Relaxed structures: Fm-3m PbSe(100) on Ibam SiS2(010)

8 cells of PbSe(100) on 5 of SiS2(010), with [010] along [10-2]; the film is strained by +1.5% and +0.5% in the plane and −0.1% along its normal. The learned potential PET-MAD placed the film on the substrate, for up to three pairs of terminations. DFT then relaxed up to 6 Å on each side of the interface, with the rest of the substrate held and the rest of the film rigid, and the same atoms of each slab alone.

The interface (64 Pb, 80 S, 64 Se and 40 Si atoms), relaxed in r2SCAN+rVV10:
248
Lattice="-11.0491 5.5796 0 -5.5245 -11.1591 0 0 0 56" pbc="T T F"
S -8.289 -9.513 7.287
S -11.052 -7.218 7.291
S -5.527 -7.218 7.291
S -13.813 -3.933 7.287
S -8.289 -3.933 7.287
S -2.764 -3.933 7.287
S -11.052 -1.639 7.291
S -5.527 -1.639 7.291
S -8.289 1.646 7.287
S -11.052 3.941 7.291
Si -9.671 -8.367 8.441
Si -6.908 -8.366 8.441
Si -4.146 -8.367 8.441
Si -12.433 -2.786 8.441
Si -9.671 -2.788 8.441
Si -6.908 -2.786 8.441
Si -4.146 -2.788 8.441
Si -1.384 -2.786 8.441
Si -9.671 2.792 8.441
Si -6.908 2.793 8.441
S -5.527 -9.528 9.577
S -8.29 -7.212 9.583
S -11.052 -3.949 9.577
S -5.527 -3.949 9.577
S -13.814 -1.632 9.583
S -8.29 -1.632 9.583
S -2.765 -1.632 9.583
S -11.051 1.631 9.577
S -5.527 1.631 9.577
S -8.29 3.947 9.583
S -11.049 -6.747 12.151
S -5.524 -6.747 12.151
S -13.811 -4.412 12.151
S -8.287 -4.412 12.151
S -2.762 -4.412 12.151
S -11.049 -1.167 12.151
S -5.524 -1.167 12.151
S -8.287 1.167 12.151
S -2.762 1.167 12.151
S -11.049 4.412 12.151
Si -15.193 -5.579 13.279
Si -12.43 -5.579 13.279
Si -9.668 -5.58 13.279
Si -6.906 -5.579 13.279
Si -4.143 -5.58 13.279
Si -12.43 0 13.279
Si -9.668 0 13.279
Si -6.906 0 13.279
Si -4.143 0 13.279
Si -1.381 0 13.279
S -5.525 -9.992 14.408
S -13.811 -6.747 14.408
S -8.287 -6.747 14.408
S -11.049 -4.412 14.408
S -5.525 -4.412 14.408
S -13.811 -1.167 14.408
S -8.287 -1.167 14.408
S -2.762 -1.167 14.408
S -11.049 1.167 14.408
S -5.524 1.167 14.408
S -8.287 -9.537 16.898
S -11.049 -7.202 16.898
S -5.525 -7.202 16.898
S -13.811 -3.957 16.898
S -8.287 -3.957 16.898
S -2.762 -3.957 16.898
S -11.049 -1.623 16.898
S -5.524 -1.622 16.898
S -8.287 1.623 16.898
S -11.049 3.957 16.898
Si -9.668 -8.369 18.026
Si -6.906 -8.369 18.026
Si -4.143 -8.369 18.026
Si -12.43 -2.79 18.026
Si -9.668 -2.79 18.026
Si -6.906 -2.79 18.026
Si -4.143 -2.79 18.026
Si -1.381 -2.79 18.026
Si -9.668 2.79 18.026
Si -6.906 2.79 18.026
S -5.524 -9.537 19.154
S -8.287 -7.202 19.154
S -11.049 -3.957 19.154
S -5.524 -3.957 19.154
S -13.811 -1.623 19.154
S -8.287 -1.623 19.154
S -2.762 -1.622 19.154
S -11.049 1.623 19.154
S -5.524 1.622 19.154
S -8.287 3.957 19.154
S -11.01 -6.781 21.627
S -8.245 1.15 21.625
S -11.095 4.418 21.612
S -5.503 -6.773 21.712
S -13.808 -4.438 21.663
S -8.292 -4.428 21.711
S -2.803 -4.397 21.657
S -5.526 -1.185 21.672
S -11.06 -1.145 21.681
S -2.759 1.181 21.675
Si -12.438 -5.664 22.75
Si -15.194 -5.642 22.751
Si -9.671 -5.621 22.823
Si -6.903 -5.606 22.827
Si -4.141 -5.572 22.84
Si -9.665 0.047 22.767
Si -6.895 -0.006 22.805
Si -4.142 -0.003 22.788
Si -1.391 -0.009 22.8
Si -12.424 0.073 22.786
S -13.83 -6.888 23.8
S -11.023 1.295 23.831
S -5.492 -10.053 23.935
S -2.774 -1.154 23.947
S -8.316 -1.127 23.937
S -8.283 -6.775 23.962
S -11.103 -4.545 23.98
S -5.541 -4.445 23.987
S -13.755 -1.047 24.02
S -5.511 1.131 23.962
Se -8.337 -8.602 27.249
Pb -11.133 -7.307 27.3
Se -4.208 -7.232 27.273
Pb -7.007 -5.922 27.303
Se -13.866 -5.793 27.295
Pb -2.842 -4.574 27.29
Se -9.681 -4.401 27.286
Pb -12.521 -3.132 27.323
Se -5.581 -2.973 27.273
Se -1.407 -1.65 27.276
Pb -4.237 -0.327 27.305
Se -11.117 -0.245 27.277
Se -6.958 1.18 27.287
Pb -9.775 2.439 27.317
Pb -5.61 -10.133 27.36
Pb -8.348 -1.726 27.369
Pb -8.349 -8.643 30.184
Pb -4.22 -7.259 30.197
Se -11.099 -7.224 30.177
Pb -13.879 -5.855 30.203
Se -6.96 -5.837 30.198
Pb -9.721 -4.454 30.201
Se -2.829 -4.459 30.175
Se -12.486 -3.053 30.2
Pb -5.584 -3.058 30.193
Pb -1.45 -1.683 30.195
Pb -11.118 -0.28 30.199
Se -4.194 -0.254 30.197
Pb -6.964 1.128 30.202
Se -9.727 2.524 30.198
Se -5.589 -10.037 30.257
Se -8.34 -1.642 30.257
Pb -5.579 -10.027 33.372
Se -8.341 -8.632 33.372
Pb -11.104 -7.237 33.372
Se -4.198 -7.237 33.372
Se -13.866 -5.842 33.372
Pb -6.96 -5.842 33.372
Se -9.723 -4.447 33.372
Pb -2.817 -4.447 33.372
Pb -12.485 -3.053 33.372
Se -5.579 -3.053 33.372
Pb -8.341 -1.658 33.372
Se -1.436 -1.658 33.372
Se -11.104 -0.263 33.372
Pb -4.198 -0.263 33.372
Se -6.96 1.132 33.372
Pb -9.723 2.527 33.372
Se -5.579 -10.027 36.442
Pb -8.341 -8.632 36.442
Se -11.104 -7.237 36.442
Pb -4.198 -7.237 36.442
Pb -13.866 -5.842 36.442
Se -6.96 -5.842 36.442
Pb -9.723 -4.447 36.442
Se -2.817 -4.447 36.442
Se -12.485 -3.053 36.442
Pb -5.579 -3.053 36.442
Se -8.341 -1.658 36.442
Pb -1.436 -1.658 36.442
Pb -11.104 -0.263 36.442
Se -4.198 -0.263 36.442
Pb -6.96 1.132 36.442
Se -9.723 2.527 36.442
Pb -5.579 -10.027 39.513
Se -8.341 -8.632 39.513
Pb -11.104 -7.237 39.513
Se -4.198 -7.237 39.513
Se -13.866 -5.842 39.513
Pb -6.96 -5.842 39.513
Se -9.723 -4.447 39.513
Pb -2.817 -4.447 39.513
Pb -12.485 -3.053 39.513
Se -5.579 -3.053 39.513
Pb -8.341 -1.658 39.513
Se -1.436 -1.658 39.513
Se -11.104 -0.263 39.513
Pb -4.198 -0.263 39.513
Se -6.96 1.132 39.513
Pb -9.723 2.527 39.513
Se -5.579 -10.027 42.584
Pb -8.341 -8.632 42.584
Se -11.104 -7.237 42.584
Pb -4.198 -7.237 42.584
Pb -13.866 -5.842 42.584
Se -6.96 -5.842 42.584
Pb -9.723 -4.447 42.584
Se -2.817 -4.447 42.584
Se -12.485 -3.053 42.584
Pb -5.579 -3.053 42.584
Se -8.341 -1.658 42.584
Pb -1.436 -1.658 42.584
Pb -11.104 -0.263 42.584
Se -4.198 -0.263 42.584
Pb -6.96 1.132 42.584
Se -9.723 2.527 42.584
Pb -5.578 -10.038 45.798
Se -8.339 -8.645 45.778
Pb -11.103 -7.248 45.798
Se -4.196 -7.25 45.778
Se -13.864 -5.855 45.778
Pb -6.959 -5.853 45.798
Se -9.721 -4.46 45.778
Pb -2.816 -4.458 45.798
Pb -12.484 -3.063 45.798
Se -5.577 -3.065 45.778
Pb -8.34 -1.668 45.798
Se -1.434 -1.67 45.778
Se -11.102 -0.275 45.778
Pb -4.197 -0.273 45.798
Se -6.958 1.119 45.778
Pb -9.722 2.516 45.798
Pb -8.345 -8.632 48.645
Pb -4.202 -7.237 48.645
Pb -13.87 -5.842 48.645
Pb -9.726 -4.447 48.645
Pb -5.583 -3.052 48.645
Pb -1.44 -1.657 48.645
Pb -11.108 -0.262 48.645
Pb -6.964 1.133 48.645
Se -5.574 -10.041 48.683
Se -11.098 -7.251 48.683
Se -6.955 -5.856 48.683
Se -2.812 -4.461 48.683
Se -12.479 -3.066 48.683
Se -8.336 -1.672 48.683
Se -4.193 -0.277 48.683
Se -9.717 2.513 48.683

The strained slab of Fm-3m PbSe(100) alone (64 Pb and 64 Se atoms), relaxed in r2SCAN+rVV10:
128
Lattice="-11.0491 5.5796 0 -5.5245 -11.1591 0 0 0 34.56" pbc="T T F"
Pb -5.641 -10.045 6.639
Se -8.335 -8.677 6.578
Pb -11.168 -7.26 6.642
Se -4.186 -7.248 6.578
Se -13.862 -5.89 6.578
Pb -6.998 -5.834 6.643
Se -9.711 -4.46 6.577
Pb -2.85 -4.482 6.642
Se -5.593 -3.088 6.577
Pb -12.523 -3.045 6.644
Pb -8.374 -1.695 6.641
Se -1.414 -1.671 6.577
Se -11.119 -0.302 6.579
Pb -4.242 -0.251 6.64
Se -6.937 1.115 6.579
Pb -9.767 2.542 6.642
Se -5.583 -10.047 9.523
Pb -8.357 -8.65 9.496
Se -11.107 -7.258 9.525
Pb -4.213 -7.26 9.498
Pb -13.88 -5.862 9.495
Se -6.969 -5.87 9.524
Pb -9.739 -4.472 9.497
Se -2.822 -4.467 9.524
Se -12.493 -3.08 9.525
Pb -5.59 -3.074 9.496
Se -8.347 -1.677 9.524
Pb -1.452 -1.681 9.497
Pb -11.114 -0.283 9.497
Se -4.204 -0.29 9.523
Pb -6.978 1.11 9.498
Se -9.729 2.499 9.524
Pb -5.591 -10.047 12.675
Se -8.353 -8.652 12.675
Pb -11.115 -7.257 12.675
Se -4.21 -7.257 12.675
Se -13.877 -5.862 12.675
Pb -6.972 -5.862 12.675
Se -9.734 -4.467 12.675
Pb -2.829 -4.467 12.675
Pb -12.496 -3.072 12.675
Se -5.591 -3.072 12.675
Pb -8.353 -1.678 12.675
Se -1.447 -1.678 12.675
Se -11.115 -0.283 12.675
Pb -4.21 -0.283 12.675
Se -6.972 1.112 12.675
Pb -9.734 2.507 12.675
Se -5.591 -10.047 15.746
Pb -8.353 -8.652 15.746
Se -11.115 -7.257 15.746
Pb -4.21 -7.257 15.746
Pb -13.877 -5.862 15.746
Se -6.972 -5.862 15.746
Pb -9.734 -4.467 15.746
Se -2.829 -4.467 15.746
Se -12.496 -3.072 15.746
Pb -5.591 -3.072 15.746
Se -8.353 -1.678 15.746
Pb -1.447 -1.678 15.746
Pb -11.115 -0.283 15.746
Se -4.21 -0.283 15.746
Pb -6.972 1.112 15.746
Se -9.734 2.507 15.746
Pb -5.591 -10.047 18.816
Se -8.353 -8.652 18.816
Pb -11.115 -7.257 18.816
Se -4.21 -7.257 18.816
Se -13.877 -5.862 18.816
Pb -6.972 -5.862 18.816
Se -9.734 -4.467 18.816
Pb -2.829 -4.467 18.816
Pb -12.496 -3.072 18.816
Se -5.591 -3.072 18.816
Pb -8.353 -1.678 18.816
Se -1.447 -1.678 18.816
Se -11.115 -0.283 18.816
Pb -4.21 -0.283 18.816
Se -6.972 1.112 18.816
Pb -9.734 2.507 18.816
Se -5.591 -10.047 21.887
Pb -8.353 -8.652 21.887
Se -11.115 -7.257 21.887
Pb -4.21 -7.257 21.887
Pb -13.877 -5.862 21.887
Se -6.972 -5.862 21.887
Pb -9.734 -4.467 21.887
Se -2.829 -4.467 21.887
Se -12.496 -3.072 21.887
Pb -5.591 -3.072 21.887
Se -8.353 -1.678 21.887
Pb -1.447 -1.678 21.887
Pb -11.115 -0.283 21.887
Se -4.21 -0.283 21.887
Pb -6.972 1.112 21.887
Se -9.734 2.507 21.887
Pb -5.59 -10.057 25.102
Se -8.351 -8.665 25.082
Pb -11.114 -7.268 25.102
Se -4.208 -7.27 25.082
Se -13.876 -5.875 25.082
Pb -6.971 -5.873 25.102
Se -9.732 -4.48 25.082
Pb -2.828 -4.478 25.102
Pb -12.495 -3.083 25.102
Se -5.589 -3.085 25.082
Pb -8.352 -1.688 25.102
Se -1.445 -1.69 25.082
Se -11.113 -0.295 25.082
Pb -4.209 -0.293 25.102
Se -6.97 1.1 25.082
Pb -9.733 2.496 25.102
Pb -8.357 -8.651 27.948
Pb -4.214 -7.256 27.948
Pb -13.881 -5.862 27.948
Pb -9.738 -4.467 27.948
Pb -5.595 -3.072 27.948
Pb -1.451 -1.677 27.948
Pb -11.119 -0.282 27.948
Pb -6.976 1.113 27.948
Se -5.585 -10.061 27.986
Se -11.11 -7.271 27.986
Se -6.966 -5.876 27.986
Se -2.823 -4.481 27.986
Se -12.491 -3.086 27.986
Se -8.348 -1.691 27.986
Se -4.204 -0.296 27.986
Se -9.729 2.493 27.986
